Relaxed surfaces of MnLi3Sn4Au4 (P-43m)

Miller indices refer to the conventional cell with roughly a = 6.3 Å. A slab's termination, or an adsorbate's site, needn't be the most stable one. Unless it was free, the lattice is the bulk crystal's, which may come from another functional.

A (111) slab (12 Au, 9 Li, 3 Mn and 12 Sn atoms, net moment 11.6 μB), relaxed in RPBE with the first 12 atoms held:
36
Lattice="9.1377 0 0 4.5689 7.9135 0 0 0 23.6062" pbc="T T F"
Sn 0 0 10.87
Sn 4.569 0 10.87
Sn 2.284 3.957 10.87
Sn 6.853 3.957 10.87
Au 2.286 1.32 11.804
Au 6.852 1.32 11.804
Au 4.569 5.274 11.804
Au 9.138 5.276 11.801
Mn 4.569 2.638 12.736
Li 9.138 2.638 12.736
Li 6.853 6.595 12.736
Li 11.422 6.595 12.736
Sn 9.138 2.656 7.207
Sn 6.869 6.585 7.207
Sn 11.406 6.585 7.207
Sn 4.569 2.638 7.444
Au 0 0 8.034
Au 6.873 3.968 8.086
Au 11.402 3.968 8.086
Au 9.138 7.89 8.086
Mn 9.138 5.276 9.032
Li 2.262 1.306 9.084
Li 6.876 1.306 9.084
Li 4.569 5.302 9.084
Mn 0 0 13.965
Sn 9.138 5.276 14.644
Sn 2.362 1.363 14.676
Sn 6.776 1.363 14.676
Sn 4.569 5.187 14.676
Au 9.138 2.61 15.327
Au 6.829 6.609 15.327
Au 11.446 6.609 15.327
Au 4.569 2.638 15.568
Li 6.888 3.977 16.129
Li 11.387 3.977 16.129
Li 9.138 7.873 16.129

A (111) slab (12 Au, 9 Li, 3 Mn and 12 Sn atoms, net moment 11.7 μB), relaxed in RPBE with the first 20 atoms held:
36
Lattice="9.1377 0 0 4.5689 7.9135 0 0 0 23.6062" pbc="T T F"
Li 6.888 3.977 6.227
Li 11.387 3.977 6.227
Li 9.138 7.873 6.227
Au 4.569 2.638 6.788
Au 9.138 2.61 7.03
Au 6.829 6.609 7.03
Au 11.446 6.609 7.03
Sn 2.362 1.363 7.68
Sn 6.776 1.363 7.68
Sn 4.569 5.187 7.68
Sn 9.138 5.276 7.712
Mn 0 0 8.391
Mn 4.569 2.638 9.62
Li 9.138 2.638 9.62
Li 6.853 6.595 9.62
Li 11.422 6.595 9.62
Au 2.286 1.32 10.552
Au 6.852 1.32 10.552
Au 4.569 5.274 10.552
Au 9.138 5.276 10.555
Sn 0 0 11.537
Sn 4.569 0.005 11.528
Sn 2.289 3.954 11.528
Sn 6.849 3.954 11.528
Li 2.258 1.304 13.294
Li 6.879 1.304 13.294
Li 4.569 5.306 13.294
Mn 9.138 5.276 13.338
Au 6.875 3.969 14.308
Au 11.4 3.969 14.308
Au 9.138 7.888 14.308
Au 0 0 14.368
Sn 4.569 2.638 14.943
Sn 9.138 2.657 15.184
Sn 6.87 6.585 15.184
Sn 11.405 6.585 15.184

A (111) slab with H added as an adsorbate (12 Au, 1 H, 9 Li, 3 Mn and 12 Sn atoms, net moment 11.2 μB), relaxed in RPBE with the first 20 atoms held:
37
Lattice="9.1377 0 0 4.5689 7.9135 0 0 0 23.6062" pbc="T T F"
Sn 9.138 2.656 5.957
Sn 6.869 6.585 5.957
Sn 11.406 6.585 5.957
Sn 4.569 2.638 6.194
Au 0 0 6.784
Au 6.873 3.968 6.836
Au 11.402 3.968 6.836
Au 9.138 7.89 6.836
Li 2.262 1.306 7.834
Li 6.876 1.306 7.834
Li 4.569 5.302 7.834
Mn 9.138 5.276 7.782
Sn 0 0 9.62
Sn 4.569 0 9.62
Sn 2.284 3.957 9.62
Sn 6.853 3.957 9.62
Au 2.286 1.32 10.554
Au 6.852 1.32 10.554
Au 4.569 5.274 10.554
Au 9.138 5.276 10.551
Li 9.138 2.69 11.264
Li 6.898 6.568 11.264
Li 11.377 6.569 11.263
Mn 4.569 2.638 11.639
Mn 0 0 12.675
Sn 2.427 1.402 13.358
Sn 6.71 1.4 13.357
Sn 4.568 5.111 13.357
Sn 9.135 5.274 13.369
Au 9.137 2.588 13.939
Au 6.81 6.619 13.938
Au 11.462 6.617 13.937
Au 4.569 2.637 14.635
Li 6.89 3.978 14.956
Li 11.384 3.978 14.953
Li 9.137 7.869 14.953
H 4.582 2.645 16.287

A (111) slab with H added as an adsorbate (12 Au, 1 H, 9 Li, 3 Mn and 12 Sn atoms, net moment 10.8 μB), relaxed in RPBE with the first 20 atoms held:
37
Lattice="9.1377 0 0 4.5689 7.9135 0 0 0 23.6062" pbc="T T F"
Li 6.888 3.977 6.227
Li 11.387 3.977 6.227
Li 9.138 7.873 6.227
Au 4.569 2.638 6.788
Au 9.138 2.61 7.03
Au 6.829 6.609 7.03
Au 11.446 6.609 7.03
Sn 2.362 1.363 7.68
Sn 6.776 1.363 7.68
Sn 4.569 5.187 7.68
Sn 9.138 5.276 7.712
Mn 0 0 8.391
Mn 4.569 2.638 9.62
Li 9.138 2.638 9.62
Li 6.853 6.595 9.62
Li 11.422 6.595 9.62
Au 2.286 1.32 10.552
Au 6.852 1.32 10.552
Au 4.569 5.274 10.552
Au 9.138 5.276 10.555
Sn 4.569 0.003 11.485
Sn 2.304 3.966 11.48
Sn 6.834 3.966 11.48
Sn 4.569 7.893 11.489
Li 2.222 1.335 13.294
Li 6.916 1.335 13.294
Li 4.569 5.305 13.264
Mn 9.137 5.251 13.346
Au 9.138 0.015 14.314
Au 6.86 3.966 14.265
Au 11.415 3.966 14.265
Au 9.138 7.896 14.257
Sn 4.568 2.632 14.937
Sn 6.858 6.589 15.088
Sn 11.418 6.588 15.087
Sn 9.138 2.656 15.219
H 9.137 2.746 16.974

A (111) slab with CO added as an adsorbate (12 Au, 1 C, 9 Li, 3 Mn, 1 O and 12 Sn atoms, net moment 8.8 μB), relaxed in RPBE with the first 20 atoms held:
38
Lattice="9.1377 0 0 4.5689 7.9135 0 0 0 23.6062" pbc="T T F"
Sn 9.138 2.656 5.957
Sn 6.869 6.585 5.957
Sn 11.406 6.585 5.957
Sn 4.569 2.638 6.194
Au 0 0 6.784
Au 6.873 3.968 6.836
Au 11.402 3.968 6.836
Au 9.138 7.89 6.836
Li 2.262 1.306 7.834
Li 6.876 1.306 7.834
Li 4.569 5.302 7.834
Mn 9.138 5.276 7.782
Sn 0 0 9.62
Sn 4.569 0 9.62
Sn 2.284 3.957 9.62
Sn 6.853 3.957 9.62
Au 2.286 1.32 10.554
Au 6.852 1.32 10.554
Au 4.569 5.274 10.554
Au 9.138 5.276 10.551
Mn 4.569 2.638 11.372
Li 9.138 2.64 11.39
Li 6.856 6.593 11.389
Li 11.42 6.593 11.39
Sn 9.137 5.276 13.349
Sn 2.309 1.334 13.365
Sn 6.827 1.334 13.365
Sn 4.568 5.247 13.365
Mn -0.001 0 13.924
Au 4.568 2.639 14.139
Au 9.137 2.683 14.112
Au 6.892 6.573 14.111
Au 11.382 6.573 14.111
Li 6.875 3.971 14.88
Li 11.399 3.971 14.881
Li 9.137 7.889 14.88
C 9.137 0.001 15.709
O 9.137 0.001 16.887

A (111) slab (12 Au, 9 Li, 3 Mn and 12 Sn atoms, net moment 10.9 μB), relaxed in RPBE with the first 20 atoms held:
36
Lattice="9.1377 0 0 4.5689 7.9135 0 0 0 23.6062" pbc="T T F"
Sn 9.138 2.656 5.957
Sn 6.869 6.585 5.957
Sn 11.406 6.585 5.957
Sn 4.569 2.638 6.194
Au 0 0 6.784
Au 6.873 3.968 6.836
Au 11.402 3.968 6.836
Au 9.138 7.89 6.836
Li 2.262 1.306 7.834
Li 6.876 1.306 7.834
Li 4.569 5.302 7.834
Mn 9.138 5.276 7.782
Sn 0 0 9.62
Sn 4.569 0 9.62
Sn 2.284 3.957 9.62
Sn 6.853 3.957 9.62
Au 2.286 1.32 10.554
Au 6.852 1.32 10.554
Au 4.569 5.274 10.554
Au 9.138 5.276 10.551
Li 9.138 2.702 11.268
Li 6.909 6.563 11.268
Li 11.367 6.563 11.268
Mn 4.569 2.638 11.405
Mn 0 0 12.603
Sn 9.138 5.276 13.341
Sn 2.356 1.361 13.387
Sn 6.781 1.361 13.387
Sn 4.569 5.193 13.387
Au 9.138 2.615 13.948
Au 6.833 6.607 13.947
Au 11.442 6.606 13.947
Au 4.569 2.638 14.246
Li 6.899 3.983 14.794
Li 11.377 3.983 14.794
Li 9.138 7.862 14.794
